Relaxed structures: P4/nmm PbBrF(001) on Fd-3m Ge(100)

1 cell of PbBrF(001) on 1 of Ge(100), with [010] along [011]; the film is strained by −4.2% and −4.2% in the plane and +7.1% along its normal. The learned potential PET-MAD placed the film on the substrate, for up to three pairs of terminations. DFT then relaxed up to 6 Å on each side of the interface, with the rest of the substrate held and the rest of the film rigid, and the same atoms of each slab alone.

The interface (6 Br, 6 F, 16 Ge, 2 H and 6 Pb atoms), relaxed in r2SCAN+rVV10:
36
Lattice="4.0008 0 0 0 4.0008 0 0 0 60.48" pbc="T T F"
H 1.194 2.016 6.987
H 2.812 2.007 6.992
Ge 0.005 2.009 7.931
Ge 0.003 0.008 9.309
Ge 2.004 0.005 10.718
Ge 2.001 2.005 12.139
Ge 0 2 13.556
Ge 0 0 14.97
Ge 2 0 16.384
Ge 2 2 17.799
Ge 0 2 19.214
Ge 0 0 20.628
Ge 2 0 22.043
Ge 2 2 23.457
Ge 3.998 2 24.885
Ge 3.955 4 26.318
Ge 1.945 3.997 27.759
Ge 2.483 1.996 29.094
Br 0.655 3.99 31.486
Pb 2.635 1.989 32.821
F 0.631 1.988 34.348
F 2.629 3.989 34.344
Pb 0.624 3.988 35.865
Br 2.624 1.987 37.201
Br 0.623 3.988 39.601
Pb 2.624 1.988 40.918
F 0.623 1.987 42.446
F 2.626 3.989 42.445
Pb 0.624 3.987 43.971
Br 2.624 1.987 45.286
Br 0.623 3.988 47.686
Pb 2.625 1.989 49.017
F 0.626 1.994 50.549
F 2.63 3.989 50.554
Pb 0.625 3.99 52.088
Br 2.628 1.992 53.488

The strained slab of P4/nmm PbBrF(001) alone (6 Br, 6 F and 6 Pb atoms), relaxed in r2SCAN+rVV10:
18
Lattice="4.0008 0 0 0 4.0008 0 0 0 35.84" pbc="T T F"
Br 0.578 3.983 6.906
Pb 2.578 1.982 8.295
F 0.578 1.981 9.816
F 2.578 3.982 9.816
Pb 0.578 3.982 11.34
Br 2.577 1.982 12.68
Br 0.576 3.982 15.08
Pb 2.578 1.983 16.396
F 0.577 1.981 17.925
F 2.58 3.983 17.924
Pb 0.578 3.982 19.45
Br 2.577 1.982 20.766
Br 0.576 3.982 23.165
Pb 2.579 1.984 24.496
F 0.58 1.988 26.027
F 2.584 3.983 26.033
Pb 0.579 3.984 27.567
Br 2.582 1.987 28.967
